Relaxed structures: I4/mcm Mo5Ge3(101) on R-3c InF3(01-12)

1 cell of Mo5Ge3(101) on 2 of InF3(01-12), with [1-1-1] along [20-2-1]; the film is strained by +4.4% and +3.4% in the plane and −2.6% along its normal. The learned potential PET-MAD placed the film on the substrate, for up to three pairs of terminations. DFT then relaxed up to 6 Å on each side of the interface, with the rest of the substrate held and the rest of the film rigid, and the same atoms of each slab alone.

The interface (60 F, 18 Ge, 20 In and 30 Mo atoms), relaxed in r2SCAN+rVV10:
128
Lattice="5.0827 5.7461 0 -5.0827 5.7461 0 0 0 44.8" pbc="T T F"
F -3.433 5.462 6.781
F 1.65 5.462 6.781
F -1.533 3.515 7.952
F -0.817 6.422 8.041
F 4.266 6.422 8.041
F -1.533 9.261 7.952
In -2.54 5.303 8.505
In 2.543 5.303 8.505
In -0.031 2.406 8.752
In -0.031 8.152 8.752
F 0.923 4.131 9.231
F -3.377 7.158 9.16
F 1.706 7.158 9.16
F 0.923 9.877 9.231
F -1.833 5.039 10.472
F 3.249 5.039 10.472
F -0.889 2.148 10.596
F -0.889 7.894 10.596
F 1.653 2.967 11.835
F -4.21 5.84 11.83
F 0.872 5.84 11.83
F 1.653 8.713 11.835
In 0 1.875 12.435
In -2.541 4.748 12.435
In 2.541 4.748 12.435
In 0 7.622 12.435
F -0.868 3.668 13.035
F -1.673 6.541 13.035
F 3.409 6.541 13.035
F -0.868 9.414 13.035
F 0.805 1.563 14.328
F -3.347 4.436 14.328
F 1.736 4.436 14.328
F 0.805 7.309 14.328
F -1.673 2.33 15.62
F -0.868 5.204 15.62
F 4.215 5.204 15.62
F -1.673 8.077 15.62
In 0 1.25 16.22
In -2.541 4.123 16.22
In 2.541 4.123 16.22
In 0 6.996 16.22
F 0.868 3.043 16.819
F -3.409 5.916 16.819
F 1.673 5.916 16.819
F 0.868 8.789 16.819
F -0.806 0.938 18.112
F -1.736 3.811 18.112
F 3.347 3.811 18.112
F -0.806 6.684 18.112
F 0.868 4.579 19.404
F -3.409 7.452 19.404
F 1.673 7.452 19.404
F 0.868 10.325 19.404
In 2.545 3.499 19.932
In -2.541 3.504 19.956
In 0.027 0.612 20.06
In 0.019 6.368 20.071
F -1.688 5.294 20.524
F -0.919 2.374 20.627
F 3.418 5.278 20.564
F -0.91 8.154 20.649
F 1.727 3.338 21.796
F 1.718 8.853 21.816
F -4.146 6.061 21.925
F 0.611 6.151 22.077
F -0.776 3.939 22.83
F 3.755 6.609 23.02
F -1.805 6.77 23.043
F -0.453 9.76 23.159
In -2.223 2.619 23.428
In -2.206 8.756 23.445
In -0.342 5.626 23.997
In -4.67 5.874 24
F 1.127 2.188 24.207
F 2.156 4.82 24.224
F -2.888 4.339 24.462
F 1.43 7.302 24.505
F -1.276 2.484 25.291
F -1.288 8.321 25.268
Mo 1.672 5.771 26.038
Mo -3.638 4.754 26.51
Ge 4.181 5.646 26.817
Ge 0.989 3.446 26.905
Mo -0.646 5.49 27.055
Mo -1.486 8.789 27.262
Mo -1.462 2.648 27.38
Ge 0.994 7.942 27.416
Mo -3.656 6.82 27.84
Mo 1.839 5.572 28.624
Ge -2.503 4.713 28.901
Mo -0.859 6.893 29.121
Ge -0.857 0.995 29.232
Mo -0.036 9.905 29.167
Mo -0.09 3.784 29.437
Ge 2.503 3.238 29.661
Mo 1.898 8.168 29.978
Mo -3.531 6.718 30.687
Ge 0.845 5.95 31.069
Mo 3.454 5.309 31.337
Ge -0.86 2.269 31.419
Mo -0.869 8.013 31.423
Mo -1.619 4.984 31.506
Ge 0.873 10.145 31.764
Mo 1.488 3.561 32.178
Mo 1.857 7.886 32.822
Ge -2.613 7.042 33.235
Mo -0.116 0.745 33.504
Ge -0.853 3.472 33.553
Mo -0.099 6.162 33.612
Mo -0.874 9.184 33.558
Ge 2.47 5.537 33.92
Mo -3.21 4.685 34.321
Mo 1.451 3.315 35.011
Ge 0.904 8.18 35.324
Mo -1.593 1.877 35.518
Ge -0.809 4.774 35.681
Mo -1.6 7.34 35.815
Mo -0.864 10.397 35.769
Ge 0.896 1.028 36.264
Mo 1.527 5.852 36.513
Mo -3.084 4.482 36.856
Mo -0.341 3.111 37.454
Ge 2.396 3.623 37.612
Mo -0.217 8.399 37.628
Mo 3.942 5.98 37.728
Ge -0.855 5.823 38.046
Ge 2.343 7.957 38.079

The strained slab of I4/mcm Mo5Ge3(101) alone (18 Ge and 30 Mo atoms), relaxed in r2SCAN+rVV10:
48
Lattice="5.0827 5.7461 0 -5.0827 5.7461 0 0 0 25.6" pbc="T T F"
Mo 2.129 5.491 6.899
Ge 4.603 5.941 7.068
Ge 0.925 3.266 7.301
Mo -3.647 4.314 7.633
Ge 0.816 7.554 7.721
Mo -0.705 5.261 7.776
Mo -1.438 9.1 7.821
Mo -1.604 2.617 8.033
Mo -3.546 6.822 8.561
Mo 2.005 5.522 9.221
Mo -0.04 9.885 9.734
Ge -0.767 1.012 9.829
Ge -2.4 4.771 9.75
Mo -0.73 6.826 9.771
Mo 0.032 3.79 10.038
Ge 2.578 3.143 10.233
Mo 1.89 8.116 10.491
Mo -3.521 6.763 11.354
Ge 0.947 5.94 11.702
Ge -0.76 2.294 12.044
Mo 3.554 5.334 11.963
Mo -0.769 8.038 12.049
Mo -1.519 5.009 12.132
Ge 0.973 10.17 12.39
Mo 1.588 3.586 12.803
Mo 1.957 7.911 13.448
Ge -2.513 7.067 13.86
Mo -0.016 0.77 14.13
Ge -0.753 3.497 14.179
Mo 0.001 6.187 14.238
Mo -0.774 9.209 14.184
Ge 2.571 5.562 14.545
Mo -3.11 4.71 14.947
Mo 1.551 3.34 15.637
Ge 1.004 8.205 15.949
Mo -1.493 1.902 16.143
Ge -0.709 4.798 16.306
Mo -1.5 7.365 16.441
Mo -0.764 10.422 16.394
Ge -4.087 6.799 16.889
Mo 1.627 5.877 17.139
Mo -2.984 4.507 17.482
Mo -0.241 3.135 18.08
Ge 2.496 3.648 18.237
Mo -0.117 8.424 18.253
Mo 4.042 6.005 18.354
Ge -0.754 5.848 18.672
Ge 2.443 7.981 18.705

The interface (60 F, 18 Ge, 20 In and 30 Mo atoms), relaxed in r2SCAN+rVV10:
128
Lattice="5.0827 5.7461 0 -5.0827 5.7461 0 0 0 44.8" pbc="T T F"
F -3.433 5.462 6.832
F 1.65 5.462 6.832
F -1.533 3.515 8.003
F -1.533 9.261 8.003
F -0.817 6.422 8.092
F 4.266 6.422 8.092
In -2.54 5.303 8.556
In 2.543 5.303 8.556
In -0.031 2.406 8.803
In -0.031 8.152 8.803
F -3.377 7.158 9.211
F 1.706 7.158 9.211
F 0.923 4.131 9.282
F 0.923 9.877 9.282
F -1.833 5.039 10.523
F 3.249 5.039 10.523
F -0.889 2.148 10.647
F -0.889 7.894 10.647
F 1.653 2.967 11.886
F -4.21 5.84 11.881
F 0.872 5.84 11.881
F 1.653 8.713 11.886
In 0 1.875 12.486
In -2.541 4.748 12.486
In 2.541 4.748 12.486
In 0 7.622 12.486
F -0.868 3.668 13.086
F -1.673 6.541 13.086
F 3.409 6.541 13.086
F -0.868 9.414 13.086
F 0.805 1.563 14.378
F -3.347 4.436 14.378
F 1.736 4.436 14.378
F 0.805 7.309 14.378
F -1.673 2.33 15.671
F -0.868 5.204 15.671
F 4.215 5.204 15.671
F -1.673 8.077 15.671
In 0 1.25 16.271
In -2.541 4.123 16.271
In 2.541 4.123 16.271
In 0 6.996 16.271
F 0.868 3.043 16.87
F -3.409 5.916 16.87
F 1.673 5.916 16.87
F 0.868 8.789 16.87
F -0.806 0.938 18.163
F -1.736 3.811 18.163
F 3.347 3.811 18.163
F -0.806 6.684 18.163
F 0.868 4.579 19.455
F -3.409 7.452 19.455
F 1.673 7.452 19.455
F 0.868 10.325 19.455
In -2.536 3.506 20.009
In 2.545 3.495 19.994
In 0.018 0.616 20.101
In 0.022 6.363 20.098
F -0.881 2.416 20.614
F -1.687 5.298 20.609
F 3.39 5.295 20.565
F -0.933 8.116 20.693
F 1.593 8.821 21.802
F 1.702 3.348 21.871
F -4.26 6.128 22.023
F 0.624 6.069 22.114
F -0.916 3.881 22.896
F 3.462 6.734 23.017
F -0.7 9.819 22.978
F -1.618 6.89 23.311
In 2.557 8.473 23.561
In -2.324 8.784 23.588
In 0.083 0.095 24.026
In -0.244 5.499 23.985
F 1.131 2.028 24.295
F -3.24 4.504 24.328
F 1.82 4.734 24.477
F 1.259 7.179 24.67
F -1.311 2.564 25.258
F -1.091 8.892 25.403
Mo 2.029 5.904 26.384
Ge -0.591 4.987 26.734
Mo 4.171 5.154 26.711
Ge -3.904 6.872 26.862
Mo -1.306 7.726 27.192
Mo -1.217 2.264 27.322
Ge 1.314 8.453 27.418
Mo 1.704 3.601 27.798
Mo -2.745 5 28.43
Ge 2.882 5.786 28.912
Mo 0.325 6.447 28.996
Mo -0.488 9.456 29.006
Ge -0.515 3.879 29.149
Mo 0.18 1.052 29.325
Ge -2.282 7.32 29.542
Mo 2.279 8.169 29.909
Mo 1.823 3.812 30.573
Ge -3.904 4.679 30.877
Mo -1.377 5.319 31.228
Ge -0.517 2.605 31.298
Mo -0.5 8.33 31.254
Mo 3.781 5.543 31.427
Ge 1.216 6.161 31.628
Mo -3.251 6.999 32.042
Mo 2.2 8.42 32.686
Ge 2.813 3.518 33.099
Ge -0.534 1.384 33.438
Mo 0.221 4.103 33.356
Mo -0.533 7.131 33.437
Mo 0.254 10.164 33.478
Ge -2.264 5.013 33.821
Mo 2.212 5.89 34.183
Mo -3.277 7.217 34.92
Ge 1.225 8.1 35.208
Mo -1.279 2.915 35.436
Ge 4.559 5.816 35.581
Ge 1.149 3.893 35.728
Mo -0.536 5.96 35.688
Mo -1.271 8.972 35.73
Mo -3.288 4.657 36.382
Mo 2.289 6.019 36.921
Mo 0.174 1.735 37.353
Ge -2.235 6.707 37.629
Mo 0.135 7.995 37.576
Mo -0.461 4.578 37.666
Ge -2.271 2.671 37.945
Mo 2.34 3.47 37.857
Ge -0.492 10.584 38.056

The strained slab of I4/mcm Mo5Ge3(101) alone (18 Ge and 30 Mo atoms), relaxed in r2SCAN+rVV10:
48
Lattice="5.0827 5.7461 0 -5.0827 5.7461 0 0 0 25.6" pbc="T T F"
Ge -0.677 4.809 7.103
Mo 1.71 5.904 7.207
Ge -3.858 6.865 7.155
Mo 4.245 5.248 7.38
Mo -1.231 7.424 7.616
Ge 1.257 8.465 7.591
Mo -1.167 2.101 7.825
Mo 1.615 3.557 8.21
Mo -2.878 4.921 8.842
Mo -0.549 9.35 9.331
Mo 0.281 6.395 9.419
Ge 2.858 5.684 9.471
Ge -0.604 3.846 9.57
Mo 0.2 0.991 9.745
Ge -2.311 7.272 9.947
Mo 2.181 8.114 10.293
Mo 1.772 3.731 11.002
Ge -3.991 4.577 11.288
Ge -0.58 2.549 11.717
Mo -1.476 5.246 11.665
Mo -0.56 8.231 11.691
Mo 3.769 5.498 11.885
Ge 1.173 6.091 12.061
Mo -3.294 6.928 12.475
Mo 2.157 8.349 13.119
Ge 2.77 3.448 13.531
Mo 0.178 4.032 13.789
Ge -0.577 1.314 13.871
Mo -0.576 7.06 13.87
Mo 0.211 10.094 13.911
Ge -2.307 4.942 14.254
Mo 2.169 5.819 14.615
Mo -3.32 7.146 15.353
Ge 1.182 8.029 15.64
Mo -1.322 2.844 15.869
Ge 4.516 5.746 16.014
Mo -0.579 5.889 16.12
Ge 1.106 3.823 16.161
Mo -1.314 8.902 16.163
Mo -3.331 4.586 16.815
Mo 2.246 5.948 17.354
Mo 0.131 1.664 17.786
Mo 0.092 7.924 18.009
Mo -0.504 4.508 18.098
Ge -2.278 6.636 18.061
Mo 2.297 3.4 18.29
Ge 2.769 8.347 18.378
Ge -0.534 10.514 18.489

The interface (60 F, 18 Ge, 20 In and 30 Mo atoms), relaxed in r2SCAN+rVV10:
128
Lattice="5.0827 5.7461 0 -5.0827 5.7461 0 0 0 44.8" pbc="T T F"
F -3.433 5.462 6.542
F 1.65 5.462 6.542
F -1.533 3.515 7.713
F -1.533 9.261 7.713
F -0.817 6.422 7.803
F 4.266 6.422 7.803
In -2.54 5.303 8.266
In 2.543 5.303 8.266
In -0.031 2.406 8.514
In -0.031 8.152 8.514
F -3.377 7.158 8.921
F 1.706 7.158 8.921
F 0.923 4.131 8.992
F 0.923 9.877 8.992
F -1.833 5.039 10.233
F 3.249 5.039 10.233
F -0.889 2.148 10.357
F -0.889 7.894 10.357
F 1.653 2.967 11.596
F -4.21 5.84 11.591
F 0.872 5.84 11.591
F 1.653 8.713 11.596
In 0 1.875 12.197
In -2.541 4.748 12.197
In 2.541 4.748 12.197
In 0 7.622 12.197
F -0.868 3.668 12.796
F -1.673 6.541 12.796
F 3.409 6.541 12.796
F -0.868 9.414 12.796
F 0.805 1.563 14.089
F -3.347 4.436 14.089
F 1.736 4.436 14.089
F 0.805 7.309 14.089
F -1.673 2.33 15.381
F -0.868 5.204 15.381
F 4.215 5.204 15.381
F -1.673 8.077 15.381
In 0 1.25 15.981
In -2.541 4.123 15.981
In 2.541 4.123 15.981
In 0 6.996 15.981
F 0.868 3.043 16.581
F -3.409 5.916 16.581
F 1.673 5.916 16.581
F 0.868 8.789 16.581
F -0.806 0.938 17.873
F -1.736 3.811 17.873
F 3.347 3.811 17.873
F -0.806 6.684 17.873
F 0.868 4.579 19.166
F -3.409 7.452 19.166
F 1.673 7.452 19.166
F 0.868 10.325 19.166
In -2.541 3.5 19.701
In 2.547 3.499 19.717
In 0.01 0.619 19.796
In 0.024 6.367 19.854
F -1.695 5.3 20.29
F -0.925 2.387 20.392
F 3.419 5.272 20.358
F -0.879 8.172 20.355
F 1.614 9.014 21.531
F 1.712 3.21 21.573
F -4.39 6.062 21.746
F 0.805 6.184 21.798
F -0.724 4.16 22.646
F -1.547 6.85 22.794
F 3.442 6.919 22.958
In -2.365 3.107 23.22
F -0.692 9.652 23.188
In -2.451 8.565 23.358
In -0.025 0.07 23.725
In 0.082 5.78 23.83
F 0.964 1.874 24.098
F 1.933 4.594 24.124
F -3.261 4.81 24.099
F 1.24 7.85 24.288
F -1.194 3.054 24.951
F -1.766 7.811 25.315
Ge 1.218 7.916 26.443
Ge 4.358 5.897 26.456
Mo -0.662 6.294 26.67
Mo -1.367 2.809 26.925
Ge 1.15 3.681 27.07
Mo -1.242 8.818 27.106
Mo -3.664 4.477 27.697
Mo 2.01 5.944 28.08
Ge -2.475 6.707 28.484
Mo -0.718 4.689 28.631
Mo 0.061 1.652 28.753
Ge 4.255 4.849 28.836
Mo 0.011 7.683 29.088
Ge 2.596 8.254 29.246
Mo 2.039 3.302 29.587
Mo -3.465 4.741 30.267
Ge 0.96 5.555 30.586
Mo 3.481 6.228 30.917
Mo -0.729 3.484 30.982
Ge -0.721 9.289 31.008
Mo -1.49 6.511 31.086
Ge 0.981 1.345 31.334
Mo 1.65 7.912 31.751
Mo 2.019 3.587 32.395
Ge -2.451 4.432 32.808
Mo -0.715 2.298 33.146
Ge -0.715 8.044 33.148
Mo 0.039 10.763 33.066
Mo 0.051 5.336 33.23
Ge 2.662 5.948 33.447
Mo -3.055 6.789 33.863
Mo 1.629 8.122 34.616
Ge 1.016 3.183 34.957
Mo -1.476 9.553 35.159
Mo -0.731 1.075 35.391
Mo -1.445 4.209 35.413
Ge -0.745 6.777 35.362
Ge -4.133 4.77 35.454
Mo 1.59 5.543 35.929
Mo -3.051 6.889 36.629
Mo 0.031 8.377 37.156
Ge 2.728 7.652 37.289
Mo -0.038 3.439 37.35
Mo 4.244 5.314 37.388
Mo -2.903 4.39 37.574
Ge 2.624 3.318 37.875
Ge -0.996 6.001 38.158
Mo 1.503 5.561 38.286

The strained slab of I4/mcm Mo5Ge3(101) alone (18 Ge and 30 Mo atoms), relaxed in r2SCAN+rVV10:
48
Lattice="5.0827 5.7461 0 -5.0827 5.7461 0 0 0 25.6" pbc="T T F"
Ge 1.11 8.19 6.814
Ge 4.311 6.087 6.925
Mo -0.453 6.142 7.225
Ge 1.11 3.727 7.289
Mo -1.421 2.896 7.365
Mo -1.303 9.081 7.537
Mo -3.68 4.673 8.14
Mo 1.823 6.052 8.45
Ge -2.488 6.908 8.69
Mo -0.733 4.81 9.144
Mo 0.028 1.842 9.169
Ge 4.211 5.059 9.263
Mo -0.04 7.877 9.44
Ge 2.539 8.381 9.642
Mo 1.987 3.436 9.925
Mo -3.486 4.899 10.668
Ge 0.947 5.695 11.037
Mo -0.773 3.603 11.406
Mo 3.469 6.358 11.357
Ge -0.767 9.414 11.406
Mo -1.53 6.616 11.484
Ge 0.964 1.506 11.736
Mo 1.618 8.053 12.164
Mo 1.987 3.728 12.809
Ge -2.483 4.572 13.221
Mo 0.007 10.903 13.479
Mo -0.747 2.439 13.56
Mo 0.019 5.477 13.643
Ge -0.747 8.185 13.561
Ge 2.63 6.089 13.861
Mo -3.087 6.93 14.276
Mo 1.597 8.263 15.029
Ge 0.985 3.324 15.37
Mo -1.508 9.694 15.572
Mo -0.763 1.216 15.804
Mo -1.477 4.35 15.826
Ge -0.776 6.918 15.775
Ge -4.165 4.911 15.867
Mo 1.558 5.684 16.342
Mo -3.083 7.03 17.042
Mo -0.001 8.518 17.57
Ge 2.696 7.793 17.702
Mo -0.069 3.58 17.764
Mo 4.212 5.455 17.801
Mo -2.934 4.531 17.987
Ge 2.592 3.459 18.288
Ge -1.028 6.142 18.572
Mo 1.471 5.702 18.7
